Relaxed point defects in Be4BO4N (R3m)

Each is one defect in a periodic cell, named by the atoms that it adds and removes. Nearby atoms may have rearranged, and its site needn't be the most stable one. Unless it was free, the lattice is the bulk crystal's, which may come from another functional.

Li in place of one Be atom (B13Be51LiN13O52, charge +1), loosely relaxed in r2SCAN:
130
Lattice="-6.6134 -6.8728 0 2.6454 -9.1638 0 0 -1.5273 10.9392" pbc="T T T"
Be -2.643 -13.744 0.003
Be -3.961 -11.458 -0.001
Be -1.312 -11.451 -0.001
Be -6.606 -6.877 0.003
Be 1.334 -6.872 0.003
Be 0.002 -4.58 0
O -3.955 -16.044 1.638
O -2.632 -13.748 1.64
O -3.956 -11.455 1.632
O -1.306 -11.452 1.632
O -5.279 -9.169 1.623
O -2.634 -9.164 1.622
O 0.011 -9.163 1.622
O -3.955 -6.875 1.618
O -1.311 -6.873 1.622
O 1.338 -6.876 1.64
O -2.634 -4.583 1.624
O 0.006 -4.58 1.633
O -1.312 -2.293 1.627
Be -3.952 -14.515 2.198
Be -2.632 -12.216 2.183
Be -3.955 -9.929 2.176
Be -1.31 -9.926 2.177
Be 1.332 -9.929 2.182
Be -5.276 -7.641 2.175
Be -2.634 -7.637 2.17
Be 0.013 -7.638 2.177
Be -3.954 -5.349 2.177
Be -1.312 -5.347 2.177
Be 1.335 -5.345 2.18
Be -2.635 -3.056 2.182
Be 0.01 -3.054 2.181
N -2.626 -12.209 3.93
N 0.01 -12.223 3.94
N -3.947 -9.929 3.935
N -1.311 -9.922 3.936
N 1.33 -9.938 3.928
N -5.248 -7.655 3.922
N -2.621 -7.643 3.93
N 0.01 -7.648 3.924
N -3.921 -5.369 3.924
N -1.302 -5.355 3.937
N 1.339 -5.341 3.928
N 0.015 -3.052 3.94
N -3.919 -14.53 3.962
B -4.024 -16.037 4.447
B -2.676 -13.704 4.447
B -3.995 -11.443 4.399
B -1.345 -11.436 4.396
B -5.313 -9.159 4.404
B -2.67 -9.155 4.396
B -0.03 -9.153 4.398
B -4.003 -6.858 4.405
B -1.362 -6.852 4.407
B 1.227 -6.82 4.448
B -2.67 -4.564 4.406
B -0.034 -4.556 4.405
B -1.355 -2.283 4.401
O -3.976 -16.167 5.924
O -2.538 -13.675 5.923
O 1.195 -6.799 5.919
O -3.97 -11.456 5.967
O -1.32 -11.43 5.971
O -5.285 -9.178 5.97
O -2.652 -9.16 5.972
O -0.004 -9.153 5.97
O -3.98 -6.87 5.967
O -1.353 -6.87 5.969
O -2.636 -4.583 5.97
O -0.012 -4.562 5.968
O -1.34 -2.303 5.973
Li -3.972 -14.507 6.563
Be -5.296 -12.22 6.556
Be -2.633 -12.222 6.553
Be -0.008 -12.218 6.551
Be -3.967 -9.933 6.554
Be -1.319 -9.918 6.553
Be 1.329 -9.93 6.553
Be -5.308 -7.637 6.553
Be -2.661 -7.635 6.555
Be -0.002 -7.626 6.556
Be -3.978 -5.333 6.553
Be -1.322 -5.342 6.554
Be -0.005 -3.046 6.552
O -5.292 -12.218 8.163
O -2.641 -12.217 8.163
O 0.001 -12.218 8.16
O -3.966 -9.929 8.16
O -1.32 -9.922 8.161
O 1.323 -9.928 8.164
O -5.293 -7.638 8.163
O -2.649 -7.634 8.16
O -0.002 -7.632 8.163
O -3.967 -5.343 8.162
O -1.322 -5.344 8.16
O -0.001 -3.053 8.16
O -3.968 -14.509 8.326
Be -3.965 -11.462 8.737
Be -1.323 -11.455 8.739
Be 1.325 -11.45 8.741
Be -5.291 -9.16 8.739
Be -2.644 -9.162 8.738
Be 0.009 -9.158 8.739
Be -3.977 -6.867 8.738
Be -1.32 -6.871 8.74
Be -2.649 -4.581 8.739
Be 0.004 -4.583 8.739
Be -3.968 -16.014 8.763
Be -2.664 -13.756 8.763
Be 1.343 -6.884 8.764
O -3.962 -16.053 10.399
O -2.625 -13.738 10.398
O -3.961 -11.457 10.361
O -1.313 -11.451 10.362
O 1.329 -11.457 10.365
O -5.285 -9.168 10.363
O -2.639 -9.163 10.36
O 0.007 -9.161 10.365
O -3.965 -6.872 10.364
O -1.321 -6.87 10.363
O 1.314 -6.865 10.398
O -2.638 -4.58 10.363
O 0.003 -4.581 10.363
Be -5.284 -10.695 10.927
Be -2.638 -10.693 10.926
Be 0.009 -10.688 10.929
Be -3.963 -8.4 10.925
Be -1.315 -8.398 10.927
Be -2.643 -6.107 10.928
Be -1.316 -3.818 10.931

Li in place of one Be atom (B13Be51LiN13O52, atomic moments summing to 0.8 μB), loosely relaxed in r2SCAN:
130
Lattice="-6.6134 -6.8728 0 2.6454 -9.1638 0 0 -1.5273 10.9392" pbc="T T T"
Be -2.649 -13.745 0.006
Be -3.966 -11.458 -0.001
Be -1.317 -11.452 -0.001
Be -6.612 -6.875 0.005
Be 1.329 -6.872 0.005
Be -0.003 -4.58 -0.001
O -3.964 -16.042 1.635
O -2.64 -13.746 1.636
O -3.963 -11.451 1.627
O -1.313 -11.45 1.626
O -5.286 -9.166 1.618
O -2.641 -9.163 1.618
O 0.004 -9.163 1.617
O -3.963 -6.874 1.616
O -1.319 -6.872 1.618
O 1.327 -6.874 1.637
O -2.641 -4.581 1.62
O -0.002 -4.579 1.627
O -1.319 -2.292 1.62
Be -3.962 -14.511 2.215
Be -2.639 -12.215 2.193
Be -3.963 -9.927 2.187
Be -1.317 -9.924 2.188
Be 1.324 -9.928 2.193
Be -5.285 -7.638 2.189
Be -2.642 -7.636 2.183
Be 0.004 -7.637 2.191
Be -3.964 -5.346 2.191
Be -1.32 -5.345 2.189
Be 1.327 -5.344 2.192
Be -2.642 -3.055 2.191
Be 0.003 -3.053 2.189
N -2.638 -12.205 3.928
N 0.003 -12.224 3.939
N -3.957 -9.925 3.936
N -1.322 -9.923 3.937
N 1.321 -9.934 3.928
N -5.27 -7.649 3.925
N -2.64 -7.636 3.933
N -0.001 -7.645 3.927
N -3.946 -5.355 3.926
N -1.31 -5.351 3.937
N 1.331 -5.336 3.927
N 0.003 -3.051 3.937
N -3.951 -14.514 3.966
B -3.997 -16.05 4.43
B -2.653 -13.724 4.429
B -3.983 -11.451 4.382
B -1.337 -11.446 4.38
B -5.304 -9.165 4.386
B -2.66 -9.157 4.378
B -0.019 -9.161 4.379
B -3.991 -6.865 4.384
B -1.342 -6.87 4.385
B 1.275 -6.852 4.431
B -2.656 -4.581 4.385
B -0.013 -4.572 4.387
B -1.346 -2.287 4.384
O -3.976 -16.172 5.928
O -2.535 -13.677 5.929
O 1.199 -6.804 5.927
O -3.969 -11.457 5.973
O -1.318 -11.432 5.974
O -5.283 -9.181 5.974
O -2.651 -9.162 5.976
O -0.004 -9.157 5.972
O -3.98 -6.873 5.973
O -1.352 -6.874 5.973
O -2.633 -4.585 5.973
O -0.011 -4.564 5.973
O -1.341 -2.305 5.975
Li -3.971 -14.509 6.548
Be -5.298 -12.225 6.538
Be -2.636 -12.226 6.538
Be -0.008 -12.222 6.537
Be -3.967 -9.936 6.54
Be -1.319 -9.918 6.54
Be 1.327 -9.93 6.538
Be -5.308 -7.639 6.538
Be -2.661 -7.634 6.541
Be -0.002 -7.624 6.539
Be -3.977 -5.335 6.537
Be -1.322 -5.346 6.538
Be -0.006 -3.048 6.537
O -5.294 -12.218 8.162
O -2.644 -12.217 8.163
O -0.002 -12.219 8.16
O -3.969 -9.929 8.16
O -1.323 -9.924 8.161
O 1.32 -9.929 8.164
O -5.294 -7.639 8.163
O -2.651 -7.635 8.16
O -0.004 -7.633 8.163
O -3.969 -5.344 8.163
O -1.324 -5.345 8.159
O -0.002 -3.054 8.159
O -3.97 -14.51 8.324
Be -3.968 -11.463 8.729
Be -1.326 -11.456 8.731
Be 1.322 -11.451 8.732
Be -5.293 -9.161 8.732
Be -2.647 -9.163 8.731
Be 0.006 -9.158 8.73
Be -3.979 -6.868 8.73
Be -1.322 -6.873 8.731
Be -2.651 -4.583 8.731
Be 0.002 -4.584 8.731
Be -3.97 -16.016 8.755
Be -2.665 -13.756 8.753
Be 1.339 -6.883 8.754
O -3.967 -16.052 10.394
O -2.631 -13.738 10.393
O -3.966 -11.456 10.358
O -1.319 -11.451 10.359
O 1.324 -11.456 10.361
O -5.29 -9.167 10.361
O -2.645 -9.163 10.357
O 0.003 -9.16 10.361
O -3.971 -6.871 10.361
O -1.326 -6.871 10.359
O 1.31 -6.865 10.394
O -2.643 -4.581 10.359
O -0.001 -4.581 10.359
Be -5.288 -10.694 10.928
Be -2.643 -10.692 10.927
Be 0.004 -10.688 10.929
Be -3.968 -8.399 10.928
Be -1.32 -8.398 10.928
Be -2.648 -6.108 10.929
Be -1.321 -3.818 10.93

Li in place of one Be atom (B25Be99LiN25O100, charge -1), relaxed in r2SCAN:
250
Lattice="-13.2268 0 0 -6.6134 -11.4547 0 -6.6134 -3.8182 10.9392" pbc="T T T"
Be -15.872 -9.164 0.001
Be -13.227 -9.163 0.008
Be -10.582 -9.164 0.001
Be -7.937 -9.164 0
Be -5.291 -9.164 0
Be -14.549 -6.874 0.008
Be -11.906 -6.874 0.008
Be -9.257 -6.871 0
Be -6.614 -6.877 0.009
Be -3.97 -6.871 0
Be -13.227 -4.582 0.001
Be -10.579 -4.581 0
Be -7.933 -4.58 0.008
Be -5.294 -4.58 0.008
Be -2.649 -4.581 0
Be -11.905 -2.291 0
Be -9.263 -2.289 0.009
Be -6.614 -2.295 0.008
Be -3.965 -2.289 0.009
Be -1.323 -2.291 0
Be -10.582 0 0
Be -7.936 -0.003 0
Be -5.292 -0.003 0
Be -2.646 0 0
Be 0 0 -0.001
O -19.841 -11.455 1.627
O -17.196 -11.455 1.628
O -14.55 -11.456 1.625
O -11.905 -11.456 1.625
O -9.258 -11.454 1.627
O -18.518 -9.165 1.628
O -15.874 -9.165 1.622
O -13.227 -9.162 1.632
O -10.58 -9.165 1.622
O -7.937 -9.165 1.628
O -17.196 -6.872 1.625
O -14.548 -6.874 1.633
O -11.906 -6.874 1.632
O -9.258 -6.872 1.625
O -6.614 -6.878 1.636
O -15.874 -4.582 1.625
O -13.227 -4.58 1.622
O -10.581 -4.582 1.625
O -7.938 -4.583 1.637
O -5.29 -4.583 1.637
O -14.549 -2.291 1.627
O -11.906 -2.291 1.628
O -9.263 -2.289 1.636
O -6.614 -2.29 1.637
O -3.964 -2.289 1.636
Be -21.164 -12.219 2.201
Be -18.518 -12.219 2.201
Be -15.872 -12.217 2.203
Be -13.227 -12.217 2.205
Be -10.582 -12.217 2.203
Be -19.841 -9.927 2.201
Be -17.193 -9.927 2.202
Be -14.55 -9.926 2.208
Be -11.905 -9.926 2.207
Be -9.261 -9.926 2.202
Be -18.517 -7.637 2.203
Be -15.872 -7.637 2.208
Be -13.227 -7.637 2.241
Be -10.583 -7.637 2.208
Be -7.938 -7.637 2.203
Be -17.194 -5.346 2.205
Be -14.549 -5.346 2.208
Be -11.906 -5.346 2.207
Be -9.26 -5.346 2.205
Be -6.614 -5.347 2.204
Be -15.872 -3.056 2.203
Be -13.227 -3.057 2.202
Be -10.583 -3.056 2.203
Be -7.937 -3.054 2.204
Be -5.29 -3.054 2.204
N -21.162 -12.217 3.947
N -18.52 -12.218 3.947
N -15.877 -12.22 3.946
N -13.226 -12.219 3.947
N -10.577 -12.221 3.945
N -19.84 -9.929 3.947
N -17.199 -9.93 3.946
N -14.561 -9.937 3.935
N -11.893 -9.937 3.935
N -9.255 -9.929 3.946
N -18.523 -7.64 3.945
N -15.886 -7.642 3.935
N -10.568 -7.641 3.935
N -7.932 -7.639 3.945
N -17.196 -5.346 3.947
N -14.553 -5.331 3.935
N -11.902 -5.331 3.935
N -9.259 -5.345 3.947
N -6.614 -5.345 3.948
N -7.936 -3.054 3.948
N -5.291 -3.054 3.948
N -15.872 -3.049 3.946
N -13.228 -3.05 3.946
N -10.582 -3.048 3.945
N -13.227 -7.637 3.984
B -19.841 -11.455 4.368
B -17.198 -11.455 4.368
B -14.555 -11.455 4.369
B -11.898 -11.455 4.37
B -9.257 -11.454 4.368
B -18.518 -9.167 4.368
B -15.872 -9.164 4.366
B -13.227 -9.182 4.414
B -10.582 -9.163 4.366
B -7.935 -9.167 4.368
B -17.198 -6.879 4.37
B -14.565 -6.864 4.414
B -11.89 -6.864 4.414
B -9.256 -6.878 4.37
B -6.614 -6.875 4.368
B -15.87 -4.577 4.369
B -13.227 -4.583 4.366
B -10.585 -4.576 4.37
B -7.938 -4.583 4.369
B -5.29 -4.583 4.369
B -14.548 -2.289 4.368
B -11.907 -2.29 4.368
B -9.261 -2.29 4.368
B -6.614 -2.289 4.369
B -3.967 -2.29 4.368
O -13.227 -9.302 5.935
O -14.67 -6.804 5.935
O -11.785 -6.804 5.935
O -19.841 -11.455 5.987
O -17.199 -11.455 5.987
O -14.564 -11.477 5.984
O -11.89 -11.477 5.985
O -9.255 -11.455 5.987
O -18.52 -9.167 5.987
O -15.873 -9.164 5.982
O -10.581 -9.165 5.982
O -7.935 -9.167 5.987
O -17.222 -6.874 5.984
O -9.233 -6.875 5.984
O -6.614 -6.874 5.987
O -15.884 -4.559 5.984
O -13.227 -4.581 5.982
O -10.57 -4.558 5.984
O -7.935 -4.581 5.986
O -5.293 -4.581 5.986
O -14.548 -2.288 5.987
O -11.906 -2.288 5.987
O -9.26 -2.29 5.987
O -6.614 -2.293 5.986
O -3.967 -2.29 5.987
Be -21.163 -12.218 6.542
Be -18.519 -12.218 6.542
Be -15.876 -12.221 6.54
Be -13.227 -12.216 6.532
Be -10.578 -12.221 6.54
Be -19.841 -9.928 6.542
Be -17.189 -9.924 6.538
Be -14.537 -9.932 6.53
Be -11.917 -9.932 6.53
Be -9.266 -9.924 6.538
Be -18.522 -7.639 6.54
Be -15.87 -7.623 6.53
Li -13.227 -7.637 6.535
Be -10.584 -7.624 6.53
Be -7.932 -7.639 6.54
Be -14.56 -5.354 6.53
Be -11.894 -5.354 6.529
Be -17.193 -5.347 6.532
Be -9.261 -5.347 6.532
Be -6.614 -5.346 6.536
Be -15.873 -3.05 6.54
Be -13.227 -3.062 6.538
Be -10.582 -3.05 6.54
Be -7.937 -3.054 6.536
Be -5.291 -3.054 6.536
O -21.163 -12.218 8.172
O -18.518 -12.218 8.172
O -15.873 -12.219 8.172
O -13.227 -12.219 8.166
O -10.581 -12.219 8.172
O -19.841 -9.928 8.172
O -17.194 -9.926 8.169
O -14.549 -9.929 8.17
O -11.906 -9.929 8.17
O -9.261 -9.927 8.169
O -18.519 -7.637 8.172
O -15.873 -7.635 8.17
O -10.581 -7.635 8.17
O -7.936 -7.637 8.172
O -17.196 -5.345 8.166
O -14.551 -5.346 8.17
O -11.903 -5.346 8.17
O -9.258 -5.345 8.166
O -6.614 -5.346 8.167
O -15.873 -3.054 8.172
O -13.227 -3.056 8.169
O -10.582 -3.054 8.172
O -7.937 -3.055 8.167
O -5.291 -3.055 8.167
O -13.227 -7.637 8.325
Be -23.808 -13.745 8.737
Be -21.161 -13.748 8.738
Be -18.52 -13.748 8.738
Be -15.873 -13.745 8.737
Be -13.227 -13.744 8.735
Be -22.487 -11.452 8.738
Be -19.841 -11.455 8.741
Be -17.194 -11.452 8.738
Be -14.547 -11.447 8.734
Be -11.907 -11.448 8.734
Be -21.166 -9.164 8.738
Be -18.515 -9.164 8.738
Be -15.862 -9.158 8.732
Be -10.592 -9.158 8.732
Be -19.841 -6.874 8.737
Be -17.188 -6.874 8.734
Be -9.267 -6.874 8.734
Be -18.516 -4.583 8.735
Be -15.867 -4.588 8.734
Be -13.227 -4.594 8.732
Be -10.587 -4.588 8.734
Be -7.938 -4.583 8.735
Be -13.227 -9.142 8.754
Be -14.531 -6.884 8.754
Be -11.923 -6.884 8.754
O -23.81 -13.746 10.366
O -21.163 -13.746 10.368
O -18.519 -13.746 10.368
O -15.871 -13.746 10.366
O -13.227 -13.747 10.365
O -22.486 -11.454 10.368
O -19.841 -11.455 10.37
O -17.195 -11.454 10.368
O -14.55 -11.459 10.367
O -11.904 -11.459 10.367
O -21.164 -9.164 10.368
O -18.517 -9.164 10.368
O -15.871 -9.163 10.368
O -13.227 -9.18 10.4
O -10.584 -9.163 10.368
O -19.841 -6.872 10.366
O -17.199 -6.871 10.367
O -14.564 -6.865 10.4
O -11.89 -6.865 10.399
O -9.256 -6.871 10.367
O -18.519 -4.582 10.365
O -15.876 -4.58 10.367
O -13.227 -4.584 10.368
O -10.578 -4.58 10.367
O -7.936 -4.582 10.365
